Relaxed surfaces of TaMnPt2 (P4/mmm)

Miller indices refer to the conventional cell with roughly a = 2.8 Å, c = 7.7 Å. A slab's termination, or an adsorbate's site, needn't be the most stable one. Unless it was free, the lattice is the bulk crystal's, which may come from another functional.

A (001) slab (2 Mn, 4 Pt and 2 Ta atoms), relaxed in RPBE with the first 4 atoms held:
8
Lattice="4.0306 0 0 0 4.0306 0 0 0 20.8339" pbc="T T F"
Mn 0 0 6.263
Mn 2.015 2.015 6.263
Pt 2.015 0 8.117
Pt 0 2.015 8.117
Ta 0 0 10.154
Ta 2.015 2.015 10.154
Pt 2.015 0 12.033
Pt 0 2.015 12.033

A (001) slab with H added as an adsorbate (1 H, 4 Mn, 8 Pt and 4 Ta atoms), relaxed in RPBE with the first 8 atoms held:
17
Lattice="4.0306 4.0306 0 -4.0306 4.0306 0 0 0 20.8339" pbc="T T F"
Pt 0 2.015 6.328
Pt -2.015 4.031 6.328
Pt 2.015 4.031 6.328
Pt 0 6.046 6.328
Ta 0 0 8.208
Ta -2.015 2.015 8.208
Ta 2.015 2.015 8.208
Ta 0 4.031 8.208
Pt 0.003 2.018 10.208
Pt 2.013 4.028 10.208
Pt -2.001 4.045 10.262
Pt -0.015 6.031 10.262
Mn -0.001 0.001 12.062
Mn -2.015 2.015 12.062
Mn 1.975 2.056 12.148
Mn 0.04 3.99 12.148
H 1.008 3.023 13.311

A (001) slab with H added as an adsorbate (1 H, 4 Mn, 8 Pt and 4 Ta atoms, net moment 0.1 μB), relaxed in RPBE with the first 8 atoms held:
17
Lattice="4.0306 4.0306 0 -4.0306 4.0306 0 0 0 20.8339" pbc="T T F"
Pt 0 2.015 6.328
Pt -2.015 4.031 6.328
Pt 2.015 4.031 6.328
Pt 0 6.046 6.328
Ta 0 0 8.208
Ta -2.015 2.015 8.208
Ta 2.015 2.015 8.208
Ta 0 4.031 8.208
Pt 0 2.01 10.139
Pt 0 6.032 10.242
Pt -2.011 4.035 10.266
Pt 2.011 4.035 10.266
Mn -1.86 2.046 12.133
Mn 1.86 2.046 12.133
Mn 0 4.118 12.125
Mn 0 7.973 12.086
H 0 2.579 13.059

A (001) slab with H added as an adsorbate (1 H, 4 Mn, 8 Pt and 4 Ta atoms), relaxed in RPBE with the first 8 atoms held:
17
Lattice="4.0306 4.0306 0 -4.0306 4.0306 0 0 0 20.8339" pbc="T T F"
Mn 0 0 6.263
Mn -2.015 2.015 6.263
Mn 2.015 2.015 6.263
Mn 0 4.031 6.263
Pt 0 2.015 8.117
Pt -2.015 4.031 8.117
Pt 2.015 4.031 8.117
Pt 0 6.046 8.117
Ta 0.003 4.033 10.14
Ta 2.013 6.043 10.14
Ta 0.002 0.002 10.157
Ta 2.015 2.015 10.157
Pt 2.012 4.035 12.032
Pt 0.005 6.043 12.032
Pt -0.001 2.018 12.089
Pt -2.013 4.03 12.089
H 1.01 1.01 13.159

A (001) slab (4 Mn, 8 Pt and 4 Ta atoms), relaxed in RPBE with the first 8 atoms held:
16
Lattice="4.0306 4.0306 0 -4.0306 4.0306 0 0 0 20.8339" pbc="T T F"
Pt 0 2.015 6.328
Pt -2.015 4.031 6.328
Pt 2.015 4.031 6.328
Pt 0 6.046 6.328
Ta 0 0 8.208
Ta -2.015 2.015 8.208
Ta 2.015 2.015 8.208
Ta 0 4.031 8.208
Pt 0 2.015 10.242
Pt -2.015 4.031 10.242
Pt 2.015 4.031 10.242
Pt 0 6.046 10.242
Mn 0 0 12.092
Mn -2.015 2.015 12.092
Mn 2.015 2.015 12.092
Mn 0 4.031 12.092
